Relaxed point defects in Ca2Hf3O8 (C2/m)

Each is one defect in a periodic cell, named by the atoms that it adds and removes. Nearby atoms may have rearranged, and its site needn't be the most stable one. Unless it was free, the lattice is the bulk crystal's, which may come from another functional.

One interstitial Na atom (Ca10Hf15NaO40, charge -1), loosely relaxed in r2SCAN:
66
Lattice="-7.5706 -3.2247 5.0289 9.3758 0 5.0158 -5.6488 9.674 0.0044" pbc="T T T"
O -1.479 1.443 0.52
Ca -3.423 6.696 0.628
Na -3.676 4.534 1.868
O 0.318 -0.01 2.04
O -5.358 3.2 2.074
O -5.358 6.357 2.147
O 0.359 3.154 2.182
Hf -0.767 4.825 2.375
Hf -1.026 1.726 2.529
Hf -6.577 7.933 2.484
Hf -0.958 8.164 2.497
Hf -6.788 4.844 2.636
O 3.372 0.036 2.845
O -2.235 3.276 2.874
O 3.343 3.251 2.947
O -2.284 6.438 2.888
O -7.946 6.483 2.853
O -2.287 -0.007 2.958
Ca 1.505 -0.019 4.227
Ca -9.793 6.498 4.241
Ca 1.494 6.476 4.286
Ca -4.184 3.136 4.379
O -6.174 -1.792 4.459
O -0.51 -1.431 4.482
O -0.532 1.395 4.504
O -6.128 1.765 4.461
O 5.121 1.855 4.507
O -6.043 4.568 4.533
O -0.446 5.07 4.477
O -0.555 7.877 4.521
O 5.075 4.663 4.555
Hf -1.932 6.395 4.94
Hf -1.938 -0.027 5.017
Hf -7.603 3.174 5.046
Hf 3.593 3.236 5.008
O -9.24 1.847 5.544
O 2.247 1.787 5.493
O -9.032 4.68 5.534
O -3.358 5 5.524
O -3.401 7.809 5.494
O 2.285 8.28 5.53
O -3.388 -1.403 5.555
O -3.366 1.388 5.58
O 2.195 4.607 5.566
Ca -5.404 -0.009 5.777
Ca 5.883 0.006 5.78
Ca 0.225 3.215 5.772
Ca -5.406 6.414 5.777
O -1.601 0.018 7.102
O 4.014 -0.034 7.14
O -1.61 6.431 7.051
O -7.192 3.384 7.17
O -7.255 6.505 7.222
O -1.614 3.231 7.267
Hf 2.745 -1.554 7.456
Hf 2.706 1.503 7.522
Hf -2.916 4.772 7.504
Hf -2.915 -1.686 7.558
Hf -2.908 1.697 7.568
O 1.432 -0.057 7.812
O -4.198 3.231 7.849
O 1.39 3.09 7.903
O -4.234 6.441 7.953
Ca -0.41 0.009 9.217
O -2.439 5.13 9.478
Hf 1.752 -3.165 10.024

One interstitial Na atom (Ca10Hf15NaO40, atomic moments summing to 0.8 μB), loosely relaxed in r2SCAN:
66
Lattice="-7.5706 -3.2247 5.0289 9.3758 0 5.0158 -5.6488 9.674 0.0044" pbc="T T T"
O -1.483 1.44 0.529
Ca -3.432 6.682 0.593
Na -3.668 4.549 1.871
O 0.315 -0.009 2.042
O -5.355 3.204 2.062
O -5.341 6.371 2.136
O 0.363 3.151 2.195
Hf -0.783 4.787 2.431
Hf -1.013 1.714 2.534
Hf -6.587 7.955 2.481
Hf -0.968 8.163 2.494
Hf -6.744 4.886 2.567
O 3.365 0.019 2.824
O -7.933 6.476 2.835
O 3.35 3.241 2.942
O -2.235 3.262 2.894
O -2.284 6.432 2.896
O -2.279 -0.012 2.955
Ca 1.507 -0.013 4.235
Ca -9.799 6.499 4.233
Ca 1.502 6.476 4.284
Ca -4.183 3.142 4.39
O -6.182 -1.786 4.46
O -0.506 -1.43 4.474
O -0.523 1.391 4.51
O -6.139 1.766 4.475
O 5.111 1.836 4.499
O -6.124 4.582 4.5
O -0.465 5.059 4.492
O -0.549 7.874 4.502
O 5.082 4.651 4.558
Hf -1.934 -0.025 5.022
Hf 3.605 3.209 4.987
Hf -1.943 6.414 4.955
Hf -7.606 3.144 5.066
O -3.379 -1.41 5.549
O 2.239 1.797 5.519
O -9.014 4.665 5.52
O -3.376 5.012 5.521
O -3.394 7.825 5.499
O 2.281 8.284 5.529
O -3.361 1.388 5.582
O -9.202 1.828 5.559
O 2.22 4.615 5.557
Ca -5.392 -0.021 5.78
Ca 5.884 0.003 5.776
Ca 0.213 3.217 5.784
Ca -5.414 6.421 5.77
O -1.607 0.009 7.103
O -1.619 6.441 7.052
O 4.019 -0.012 7.163
O -7.21 3.338 7.159
O -7.256 6.481 7.22
O -1.612 3.235 7.275
Hf -2.91 -1.701 7.544
Hf 2.738 -1.536 7.465
Hf 2.714 1.506 7.526
Hf -2.926 4.768 7.505
Hf -2.904 1.704 7.566
O 1.429 -0.029 7.81
O -4.206 3.228 7.847
O 1.418 3.167 7.945
O -4.234 6.456 7.95
Ca -0.412 -0.002 9.227
O -2.447 5.134 9.471
Hf 1.749 -3.162 10.017

One interstitial Na atom (Ca20Hf30NaO80, charge +1), relaxed in r2SCAN:
131
Lattice="7.454 0 10.0402 -3.8436 6.4493 10.049 -1.9218 -12.8987 5.0245" pbc="T T T"
O 0.343 0.021 2.055
Ca 1.551 -0.01 4.266
O -0.498 -7.885 4.482
O -0.519 -5.066 4.502
O -0.488 -1.419 4.488
O -0.454 1.384 4.531
Hf -1.914 -0.016 5.034
O 2.3 -1.814 5.544
Ca 0.271 -3.236 5.781
O -1.571 -6.475 7.071
O -1.574 -0.004 7.096
O -1.588 -3.23 7.205
O 4.071 0.002 7.232
O -1.584 3.245 7.223
O -1.544 -9.682 7.253
Hf 2.774 -4.925 7.527
Hf -2.874 -4.754 7.52
Hf 2.767 -1.533 7.531
Hf 2.775 1.51 7.531
Hf -2.868 1.708 7.533
Hf -2.881 4.761 7.549
Hf -2.816 -11.215 7.587
Hf -2.806 -8.141 7.569
O 1.482 -6.447 7.848
O 1.482 -0.001 7.86
O 1.475 -9.673 7.972
O 1.47 -3.224 7.973
Ca -0.363 -6.438 9.285
Ca 5.265 -3.224 9.267
Ca -0.401 -0.022 9.272
O 3.244 -8.264 9.519
O -2.368 -7.843 9.543
O -2.398 -5.043 9.503
O 3.244 -4.638 9.513
O 3.248 -1.827 9.513
O -2.411 -1.403 9.519
O -2.411 1.427 9.517
O 3.201 1.852 9.538
O -2.449 5.077 9.537
Hf 1.63 3.23 9.942
Hf 1.809 -9.674 10.03
Hf -3.828 -6.452 10.036
Hf 1.816 -3.233 10.043
O 0.391 -11.088 10.574
O 0.394 -8.256 10.574
O 0.388 -4.64 10.572
O 0.385 -1.819 10.562
O 6.014 -1.375 10.554
O 0.313 1.813 10.561
Ca -1.638 -9.673 10.81
Ca 4.012 -6.451 10.799
Ca -1.621 -3.224 10.786
Ca 3.993 -0.04 10.785
Ca -1.702 3.239 10.834
O 2.154 -9.674 12.106
O -3.483 -6.445 12.116
O 2.158 -3.222 12.111
O -3.488 0.017 12.108
O 2.132 3.228 12.061
O -3.452 -3.221 12.228
O 2.138 0.016 12.21
O 2.152 -6.449 12.261
O -3.526 3.225 12.252
Hf -4.742 -4.748 12.524
Hf -4.734 -1.686 12.519
Hf 6.485 -1.693 12.544
Hf 0.851 -1.52 12.549
Hf 0.855 -7.957 12.555
Hf 0.851 -4.912 12.562
Hf 6.479 -4.749 12.555
Hf 0.839 1.526 12.553
O -0.489 -9.672 12.949
O -0.437 -6.445 12.891
O 5.194 -3.216 12.863
O -0.442 0.002 12.879
O 5.19 -6.48 12.98
O -0.446 -3.22 12.995
O 5.203 0.017 13.001
O -0.456 3.233 12.993
Ca 3.481 -9.668 14.01
Ca -2.322 -6.417 14.308
Ca 3.34 -3.224 14.301
Ca -2.309 0.005 14.307
Ca 3.319 3.23 14.423
O -4.349 -5.002 14.537
O 1.322 -4.619 14.545
O 1.325 -1.806 14.536
O 1.32 1.822 14.534
O 1.317 4.638 14.536
O 1.285 -8.301 14.563
Hf 5.506 -12.849 15.045
Hf 5.515 -6.491 15.038
Hf -0.111 -3.207 15.064
Hf -0.124 3.223 15.062
O 4.057 -11.399 15.616
O -1.611 -8.252 15.583
O 4.07 -7.949 15.604
O 4.095 -5.077 15.575
O -1.541 -4.623 15.59
O -1.542 -1.806 15.592
O 4.107 -1.414 15.588
O 4.112 1.401 15.593
O -1.549 1.817 15.586
Ca 2.075 -6.413 15.811
Ca -3.547 -3.217 15.84
Ca 2.085 -0.002 15.833
Na 2.218 -9.695 16.261
O 0.236 -3.221 17.132
O 0.232 3.227 17.127
O 0.221 -6.457 17.239
O 0.225 0.003 17.256
Hf -1.081 -7.967 17.58
Hf -1.061 -4.919 17.574
Hf 4.569 -1.707 17.577
Hf -1.064 -1.519 17.581
O -2.36 -6.442 17.9
O 3.283 -3.239 17.881
O 3.282 3.232 17.879
O 3.339 -9.672 18.042
O 3.29 -6.475 18.015
O 3.276 0.007 18.012
Ca 1.426 -3.218 19.323
O -0.595 -4.631 19.564
Hf 3.614 0.022 20.07
O 2.182 -7.841 20.63
O 2.212 -5.039 20.588
O 2.203 -1.397 20.588
O 2.179 1.419 20.614
Ca 0.168 -6.436 20.853
O 1.408 -3.215 22.781
O 1.346 -6.404 23.034

One interstitial H atom (Ca10HHf15O40, charge -1), loosely relaxed in r2SCAN:
66
Lattice="-7.5706 -3.2247 5.0289 9.3758 0 5.0158 -5.6488 9.674 0.0044" pbc="T T T"
O -1.421 1.386 0.534
Ca -3.479 6.416 0.829
O 0.373 -0.083 2.057
O -5.358 3.2 2.056
O 0.24 3.3 2.13
H -3.171 4.732 2.188
O -5.37 6.434 2.18
Hf -0.83 1.671 2.507
Hf -1.314 4.719 2.511
Hf -6.644 4.911 2.519
Hf -6.647 7.946 2.519
Hf -0.932 8.179 2.515
O 3.408 0.041 2.829
O -7.946 6.425 2.839
O 3.363 3.235 2.936
O -2.252 -0.041 2.951
O -2.271 6.672 3.026
O -2.175 2.951 3.088
Ca -4.118 3.266 4.2
Ca 1.481 6.409 4.204
Ca 1.552 -0.052 4.253
Ca -9.783 6.444 4.287
O -6.162 -1.824 4.541
O -0.512 -1.446 4.499
O -0.392 1.324 4.508
O -6.135 1.829 4.496
O 5.157 1.838 4.493
O -6.149 4.638 4.495
O 5.121 4.646 4.468
O -0.592 5.047 4.464
O -0.445 7.901 4.532
Hf -1.924 0.013 4.998
Hf 3.708 3.229 5.01
Hf -1.901 6.52 5.048
Hf 3.712 9.62 5.014
Hf -7.57 3.213 5.075
O -3.352 -1.399 5.539
O -3.363 1.407 5.535
O -8.991 1.812 5.501
O 2.294 1.797 5.53
O 2.251 4.62 5.53
O -3.349 5.082 5.536
O 2.28 8.235 5.534
O -8.984 4.661 5.559
O -3.371 7.885 5.596
Ca 0.245 3.223 5.734
Ca -5.411 0.033 5.799
Ca 5.933 0.036 5.821
Ca -5.366 6.451 5.783
O -1.589 0.028 7.086
O -7.284 3.243 7.114
O -1.579 6.472 7.12
O 4.041 0.005 7.235
O -1.6 3.226 7.171
O -7.206 6.502 7.223
Hf -2.875 -1.681 7.52
Hf 2.732 1.538 7.533
Hf -2.899 1.712 7.516
Hf -2.883 4.752 7.509
Hf 2.755 -1.517 7.575
O -4.195 3.242 7.827
O 1.453 -0.003 7.881
O 1.442 3.216 7.979
O -4.191 6.439 7.983
Ca -0.41 0.001 9.285
O -2.413 5.022 9.5

One interstitial H atom (Ca20HHf30O80, charge +1), relaxed in r2SCAN:
131
Lattice="7.454 0 10.0402 -3.8436 6.4493 10.049 -1.9218 -12.8987 5.0245" pbc="T T T"
O 0.445 0.002 2.083
Hf -0.96 -4.755 2.513
Hf -0.935 -1.712 2.526
O -0.498 -7.854 4.499
O -0.496 -5.043 4.503
O -0.502 -1.412 4.526
Ca 1.422 -0.001 4.47
O -0.503 1.41 4.525
O 2.283 -1.828 5.563
Ca 0.26 -3.243 5.807
O -1.592 -6.447 7.093
O -1.592 -0.003 7.083
O -1.582 -9.662 7.224
O -1.607 -3.227 7.216
O 4.063 -0.003 7.216
O -1.596 3.223 7.219
Hf 2.771 -4.917 7.534
Hf 2.773 -1.529 7.548
Hf 2.779 1.521 7.538
Hf -2.86 -11.19 7.551
O 1.47 0.001 7.821
O 1.471 -6.444 7.854
O 1.456 -9.683 7.963
O 1.466 -3.226 7.98
Ca -0.403 -6.442 9.278
Ca 5.265 -3.222 9.288
Ca -0.394 -0.006 9.264
O 3.237 -8.283 9.507
O -2.423 -7.854 9.526
O -2.429 -5.038 9.521
O 3.242 -4.633 9.518
O 3.243 -1.812 9.529
O -2.416 -1.412 9.518
O -2.41 1.402 9.518
O 3.236 1.814 9.529
O -2.399 5.043 9.526
Hf 1.793 -9.672 10.04
Hf 1.808 -3.227 10.044
O 0.363 -11.072 10.585
O 0.375 -8.263 10.56
O 0.375 -4.631 10.563
O 0.381 -1.811 10.564
O 6.05 -1.406 10.586
O 0.38 1.812 10.569
Ca -1.66 -9.655 10.823
Ca 4.008 -6.453 10.802
Ca -1.652 -3.224 10.803
Ca 4.02 -0.003 10.824
Ca -1.655 3.205 10.796
O 2.151 -9.679 12.105
O -3.507 -6.451 12.111
O 2.149 -3.224 12.113
O -3.502 -0.002 12.116
O 2.141 3.261 12.111
O 2.148 -6.448 12.232
O -3.512 -3.224 12.239
O 2.144 0.007 12.243
O -3.495 3.214 12.249
Hf 0.86 -7.969 12.546
Hf 0.853 -4.929 12.543
Hf 0.853 -1.525 12.545
Hf -4.804 -4.744 12.561
Hf 0.835 1.509 12.555
O 5.2 -9.674 12.879
O -0.442 -6.453 12.852
O 5.216 -3.214 12.878
O -0.446 -0.002 12.877
O -0.457 -9.67 12.994
O 5.188 -6.448 12.993
O -0.463 -3.224 12.985
O 5.226 -0.001 12.984
O -0.462 3.231 12.989
Ca -2.3 -6.45 14.245
Ca 3.343 -9.676 14.308
Ca 3.335 -3.229 14.296
Ca -2.322 0.002 14.3
Ca 3.345 3.224 14.314
O 1.305 -8.262 14.541
O -4.321 -5.042 14.549
O 1.295 -4.637 14.54
O 1.303 -1.816 14.541
O 1.314 1.834 14.534
O 1.268 4.674 14.529
Hf -0.126 -9.681 15.034
Hf -0.131 -3.214 15.026
Hf -5.757 -6.448 15.067
Hf 5.521 -6.447 15.063
Hf 5.496 -0.004 15.059
Hf -0.132 3.223 15.07
O 4.124 -11.492 15.609
O -1.558 -8.263 15.58
O 4.09 -7.86 15.591
O 4.083 -5.043 15.587
O -1.562 -4.637 15.578
O -1.552 -1.815 15.593
O 4.078 -1.409 15.584
O 4.084 1.41 15.587
O -1.549 1.812 15.592
Ca 2.07 -6.449 15.832
Ca -3.581 -3.207 15.822
Ca 2.068 0.005 15.833
O 0.213 -3.258 17.13
O 0.229 3.227 17.131
H -3.388 -6.448 17.245
O 0.148 -6.45 17.277
O 0.21 -0.005 17.259
Hf -1.036 -4.847 17.549
Hf 4.567 -8.143 17.577
Hf -1.038 -8.049 17.552
Hf 4.556 -4.749 17.575
Hf 4.557 -1.7 17.576
Hf -1.093 -1.508 17.577
Hf 4.563 1.697 17.578
Hf 4.568 4.745 17.578
O -2.56 -6.449 17.78
O 3.287 -9.686 17.905
O 3.261 -3.224 17.893
O 3.276 3.226 17.905
O 3.246 -6.454 18.018
O 3.259 0.002 18.02
Ca 1.422 -3.22 19.34
O -0.653 -4.674 19.552
Hf 3.599 -6.448 20.086
Hf 3.609 -0.002 20.087
O 2.164 -7.86 20.616
O 2.163 -5.04 20.616
O 2.176 -1.41 20.613
O 2.183 1.411 20.615
Ca 0.158 -6.449 20.868
Hf 2.648 -1.699 22.601
O 1.347 -6.448 23.057

One interstitial H atom (Ca20HHf30O80, atomic moments summing to 0.6 μB), loosely relaxed in r2SCAN:
131
Lattice="7.454 0 10.0402 -3.8436 6.4493 10.049 -1.9218 -12.8987 5.0245" pbc="T T T"
O 0.355 -0.004 2.07
Hf -0.958 -4.751 2.513
Hf -0.959 -1.705 2.515
Ca 1.541 -0.012 4.266
O -0.478 -7.853 4.498
O -0.481 -5.036 4.501
O -0.486 -1.416 4.502
O -0.465 1.393 4.504
Hf -1.91 -6.446 5.029
Hf -1.916 -0.002 5.024
O 2.297 -1.816 5.55
Ca 0.28 -3.224 5.793
O -1.596 -6.459 7.099
O -1.574 0.002 7.094
O -1.613 -9.653 7.209
O -1.578 -3.219 7.22
O 4.062 0.003 7.211
O -1.588 3.227 7.209
Hf -2.843 -11.219 7.54
Hf 2.77 -4.925 7.534
Hf -2.878 -4.74 7.538
Hf -2.876 -1.699 7.537
Hf 2.772 -1.523 7.537
Hf 2.765 1.525 7.531
Hf -2.878 1.701 7.538
Hf -2.878 4.752 7.532
O 1.472 -6.447 7.85
O 1.476 -0.001 7.855
O 1.456 -9.67 7.975
O 1.469 -3.224 7.978
Ca -0.397 -6.453 9.27
Ca 5.26 -3.226 9.274
Ca -0.389 -0.001 9.28
O 3.235 -8.262 9.519
O -2.429 -7.855 9.514
O -2.4 -5.033 9.53
O 3.24 -4.634 9.522
O 3.242 -1.813 9.524
O -2.408 -1.406 9.527
O -2.41 1.413 9.524
O 3.241 1.817 9.52
O -2.411 5.041 9.522
Hf 1.805 -9.673 10.043
Hf 1.808 -3.225 10.046
Hf -3.841 0.002 10.049
Hf 1.804 3.223 10.041
Hf -3.839 -6.433 10.057
O 0.377 -11.086 10.568
O 0.367 -8.266 10.562
O 0.377 -4.635 10.567
O 0.377 -1.815 10.569
O 6.025 -1.411 10.566
O 0.371 1.813 10.568
Ca -1.649 -9.672 10.803
Ca 4.003 -6.45 10.811
Ca -1.643 -3.221 10.816
Ca 4.006 0.004 10.818
Ca -1.645 3.227 10.815
O 2.146 -9.673 12.11
O -3.497 -6.443 12.123
O 2.15 -3.225 12.114
O -3.497 0.002 12.116
O 2.136 3.209 12.116
O 2.135 -6.451 12.233
O -3.509 -3.221 12.244
O 2.139 0 12.239
O -3.508 3.222 12.239
Hf 0.839 -7.972 12.552
Hf 0.844 -4.925 12.554
Hf -4.802 -4.743 12.566
Hf -4.802 -1.695 12.562
Hf 0.847 -1.525 12.557
Hf 0.841 1.521 12.557
O 5.202 -9.67 12.874
O -0.452 -6.447 12.875
O 5.202 -3.226 12.873
O -0.451 -0.004 12.876
O -0.463 -9.677 12.998
O 5.194 -6.445 12.997
O -0.459 -3.223 12.999
O 5.203 -0.006 12.998
O -0.46 3.225 13.003
Ca 3.336 -9.674 14.286
Ca -2.312 -6.447 14.307
Ca 3.338 -3.225 14.301
Ca -2.309 0.002 14.303
Ca 3.313 3.217 14.342
O 1.309 -8.264 14.532
O 1.312 -4.631 14.541
O 1.316 -1.815 14.545
O 1.315 4.634 14.549
O -4.338 -5.037 14.556
O 1.31 1.811 14.551
Hf -0.119 -3.224 15.068
Hf -0.121 3.224 15.069
O 4.107 -11.485 15.598
O -1.546 -8.264 15.595
O 4.127 -7.865 15.566
O 4.111 -5.036 15.589
O -1.553 -4.631 15.593
O -1.548 -1.812 15.593
O 4.107 -1.411 15.589
O 4.102 1.403 15.593
O -1.547 1.815 15.596
Ca 2.077 -6.444 15.831
Ca -3.575 -3.215 15.841
Ca 2.082 -0.006 15.837
H 2.248 -8.516 17.067
O 0.222 -3.224 17.136
O 0.23 3.224 17.137
O 0.208 -6.44 17.257
O 0.217 -0.001 17.262
Hf 4.52 -8.142 17.57
Hf -1.072 -7.973 17.582
Hf -1.085 -4.922 17.58
Hf -1.078 -1.523 17.58
O -2.37 -6.453 17.906
O 3.281 -3.216 17.899
O 3.28 3.228 17.889
O 3.289 -9.74 17.993
O 3.274 -6.406 18.033
O 3.273 0 18.02
Ca 1.414 -3.221 19.321
O -0.608 -4.633 19.567
Hf 3.609 6.445 20.085
O 2.18 -7.849 20.614
O 2.179 -5.029 20.62
O 2.18 -1.407 20.614
O 2.181 1.411 20.613
Ca 0.161 -6.443 20.858
O 1.348 -6.447 23.047

One interstitial Cu atom (Ca10CuHf15O40, charge +3), loosely relaxed in r2SCAN:
66
Lattice="-7.5706 -3.2247 5.0289 9.3758 0 5.0158 -5.6488 9.674 0.0044" pbc="T T T"
O -1.576 1.408 0.539
Ca -3.579 6.529 0.76
O 0.306 3.173 1.879
O 0.254 0.007 2.064
O -5.309 3.21 2.055
O -5.35 6.484 2.195
Hf -1.083 1.628 2.545
Hf -6.6 4.933 2.511
Hf -0.985 8.109 2.5
Hf -0.975 4.769 2.575
Hf -6.667 7.968 2.563
O 3.339 -0.057 2.729
O -2.236 3.245 2.852
O 3.359 3.255 2.94
O -7.917 6.417 2.875
O -2.276 6.354 2.943
O -2.306 0.017 3.011
Ca 1.521 0.007 4.186
Ca -4.06 3.267 4.286
Ca -9.684 6.372 4.314
Ca 1.509 6.442 4.284
O -0.48 -1.394 4.515
O -0.472 1.444 4.481
O 5.01 1.744 4.483
O -6.032 1.826 4.526
O -6.107 4.639 4.516
O -0.503 5.008 4.512
O -0.547 7.843 4.48
O 5.108 4.617 4.563
O -6.478 -1.482 4.666
Cu -7.596 -0.001 5.047
Hf 9.228 -0.027 5.049
Hf 3.616 3.209 4.988
Hf -7.468 3.251 5.037
Hf -1.943 6.449 5.045
Hf -1.854 0.016 5.092
O -8.71 1.483 5.432
O -3.349 -1.386 5.524
O -9.04 4.471 5.548
O -3.246 1.483 5.602
O 2.239 1.778 5.602
O 2.242 4.618 5.569
O -3.343 5.058 5.611
O -3.384 7.891 5.576
O 2.215 8.264 5.573
Ca 5.82 -0.039 5.798
Ca -5.088 0.105 5.834
Ca -5.4 6.457 5.806
Ca 0.244 3.217 5.898
O -1.598 -0.023 7.14
O -7.244 3.182 7.114
O -1.613 6.544 7.148
O 4 -0.021 7.236
O -7.296 6.416 7.178
O -1.575 3.285 7.355
Hf -2.947 -1.755 7.519
Hf 2.736 -1.542 7.508
Hf 2.845 1.597 7.54
Hf -2.864 1.764 7.598
Hf -2.904 4.788 7.591
O -4.168 3.261 7.94
O 1.508 3.216 8.02
O -4.215 6.493 8.004
O 1.454 0.051 8.205
Ca -0.726 -0.096 9.278
O -2.418 5.206 9.572

One interstitial Cu atom (Ca10CuHf15O40, charge -1), loosely relaxed in r2SCAN:
66
Lattice="-7.5706 -3.2247 5.0289 9.3758 0 5.0158 -5.6488 9.674 0.0044" pbc="T T T"
Hf -5.618 9.642 0.044
O -1.331 1.418 0.415
Ca -3.452 6.409 0.808
Cu -3.671 2.414 2.011
O 0.31 -0.017 2.078
O 0.257 3.178 2.142
O -5.322 3.433 2.065
O -5.322 6.426 2.209
Hf -1.202 1.704 2.462
Hf -0.87 4.774 2.524
Hf -6.666 4.935 2.501
Hf -6.596 7.971 2.52
Hf -0.958 8.132 2.474
O 3.382 -0.015 2.79
O -7.934 6.47 2.817
O 3.369 3.227 2.931
O -2.245 6.477 2.948
O -2.255 -0.142 2.98
O -2.247 3.453 3.066
Ca 1.509 0.015 4.225
Ca -9.775 6.455 4.232
Ca 1.554 6.471 4.236
O 5.184 1.828 4.376
O -6.121 -1.865 4.496
O -0.455 -1.425 4.517
O -0.553 1.416 4.457
O -6.114 1.805 4.499
Ca -4.173 3.259 4.513
O -6.196 4.641 4.51
O 5.172 4.637 4.468
O -0.419 5.092 4.515
O -0.489 7.87 4.461
Hf -1.914 -0.03 5.001
Hf -7.612 3.188 4.955
Hf 3.745 3.228 4.974
Hf -1.902 6.468 5.017
O -3.375 -1.417 5.518
O 2.391 1.782 5.55
O -9.021 4.602 5.516
O 2.283 4.626 5.502
O -3.372 7.844 5.536
O 2.314 8.235 5.539
O -3.365 1.366 5.554
O -9.011 1.791 5.561
O -3.352 5.076 5.564
Ca -5.407 -0.045 5.791
Ca 5.92 -0.009 5.794
Ca 0.299 3.185 5.759
Ca -5.374 6.43 5.776
O -1.567 -0.013 7.066
O -7.206 3.249 7.057
O -1.582 6.41 7.085
O 4.085 -0.229 7.192
O -1.577 3.206 7.168
O -7.246 6.443 7.16
Hf -2.892 -1.726 7.49
Hf 2.69 -1.566 7.54
Hf 3.015 1.466 7.498
Hf -2.861 1.685 7.505
Hf -2.859 4.747 7.54
O -4.17 3.205 7.787
O 1.548 0.053 7.85
O 1.492 3.196 7.935
O -4.194 6.379 7.989
Ca -0.357 -0.013 9.215
O -2.385 4.992 9.52

One interstitial Cu atom (Ca10CuHf15O40, charge -3), loosely relaxed in r2SCAN:
66
Lattice="-7.5706 -3.2247 5.0289 9.3758 0 5.0158 -5.6488 9.674 0.0044" pbc="T T T"
O -1.361 1.298 0.38
Ca -3.455 6.34 0.788
Cu -3.386 2.995 1.908
O 0.157 3.227 2.02
O 0.312 -0.043 2.05
O -5.347 6.431 2.205
O -5.344 3.446 2.3
Hf -1.173 1.711 2.433
Hf -1.148 4.705 2.48
Hf -6.711 4.926 2.508
Hf -6.615 7.952 2.499
Hf -0.972 8.136 2.474
O 3.352 -0.014 2.765
O -7.977 6.493 2.814
O -2.264 -0.086 2.934
O 3.412 3.184 2.943
O -2.302 6.48 2.968
O -2.09 3.228 3.556
Ca 1.526 0.022 4.234
Ca -9.793 6.43 4.23
Ca 1.522 6.382 4.201
O 5.256 1.736 4.286
O -0.437 1.325 4.45
O 5.187 4.703 4.364
O -6.137 -1.9 4.52
O -0.479 -1.442 4.49
O -6.106 1.821 4.548
Ca -4.19 3.255 4.532
O -6.228 4.71 4.549
O -0.451 5.113 4.505
O -0.501 7.903 4.475
Hf -1.909 -0.007 4.976
Hf -7.592 3.213 5.003
Hf -1.879 6.475 5.029
Hf 3.738 9.577 5.026
Hf 4.046 3.16 5.166
O -9.006 1.884 5.435
O -3.37 -1.429 5.453
O -3.41 1.315 5.51
O -9.047 4.626 5.533
O 2.372 4.589 5.526
O -3.386 5.121 5.548
O 2.313 8.168 5.513
O 2.465 1.783 5.579
O -3.356 7.888 5.56
Ca 0.319 3.175 5.686
Ca -5.429 -0.052 5.773
Ca 5.885 0.094 5.819
Ca -5.378 6.46 5.78
O -1.575 -0.018 7.019
O -7.288 3.216 7.088
O -1.616 3.179 7.071
O -7.274 6.426 7.114
O -1.581 6.4 7.088
O 4.132 -0.22 7.309
Hf -2.933 -1.71 7.448
Hf 3.019 1.503 7.525
Hf -2.919 1.643 7.479
Hf -2.86 4.718 7.492
Hf 2.697 -1.545 7.561
O -4.212 3.2 7.714
O 1.552 0.052 7.881
O 1.46 3.222 7.949
O -4.191 6.37 7.967
Ca -0.352 0.002 9.309
O -2.384 4.942 9.47

One interstitial Cu atom (Ca10CuHf15O40, charge -2, atomic moments summing to 0.6 μB), loosely relaxed in r2SCAN:
66
Lattice="-7.5706 -3.2247 5.0289 9.3758 0 5.0158 -5.6488 9.674 0.0044" pbc="T T T"
Hf -5.618 9.598 0.014
O -1.374 1.28 0.375
Ca -3.434 6.347 0.791
Cu -3.301 3.22 1.887
O 0.158 3.212 2.013
O 0.314 -0.052 2.056
O -5.342 3.181 2.172
O -5.325 6.422 2.185
Hf -1.133 1.71 2.459
Hf -1.156 4.705 2.482
Hf -6.624 4.899 2.511
Hf -6.61 7.938 2.49
Hf -0.959 8.155 2.5
O 3.364 -0.007 2.767
O -7.919 6.411 2.813
O -2.281 -0.099 2.936
O 3.381 3.199 2.948
O -2.278 6.526 2.976
O -2.004 3.193 3.633
Ca 1.522 -0.007 4.217
Ca -9.763 6.413 4.239
Ca 1.532 6.41 4.192
O 5.131 1.732 4.398
O 5.117 4.687 4.386
O -6.11 -1.878 4.501
O -0.493 -1.48 4.485
O -0.437 1.273 4.469
O -6.156 1.8 4.528
Ca -4.157 3.22 4.509
O -6.128 4.661 4.507
O -0.434 5.142 4.485
O -0.482 7.92 4.496
Hf -1.906 -0.043 4.983
Hf -7.57 3.236 5.047
Hf -1.873 6.485 5.019
Hf 3.86 3.197 5.058
O -8.976 1.89 5.424
O -3.366 -1.455 5.492
O -3.409 1.297 5.518
O 2.346 1.798 5.547
O 2.364 4.605 5.525
O -9 4.655 5.545
O -3.347 5.112 5.548
O 2.324 8.176 5.511
Ca 0.23 3.201 5.619
O -3.343 7.888 5.561
Ca -5.432 -0.044 5.777
Ca 5.942 0.067 5.802
Ca -5.349 6.452 5.796
O -1.596 -0.028 7.052
O -7.267 3.233 7.094
O -1.597 3.186 7.092
O -1.557 6.447 7.092
O 4.042 -0.017 7.244
O -7.239 6.45 7.174
Hf -2.911 -1.715 7.476
Hf 2.761 -1.543 7.543
Hf 2.727 1.502 7.547
Hf -2.896 1.665 7.467
Hf -2.852 4.727 7.501
O -4.198 3.217 7.706
O 1.458 -0.035 7.875
O 1.463 3.224 7.96
O -4.152 6.399 7.96
Ca -0.382 -0.029 9.352
O -2.368 4.956 9.472
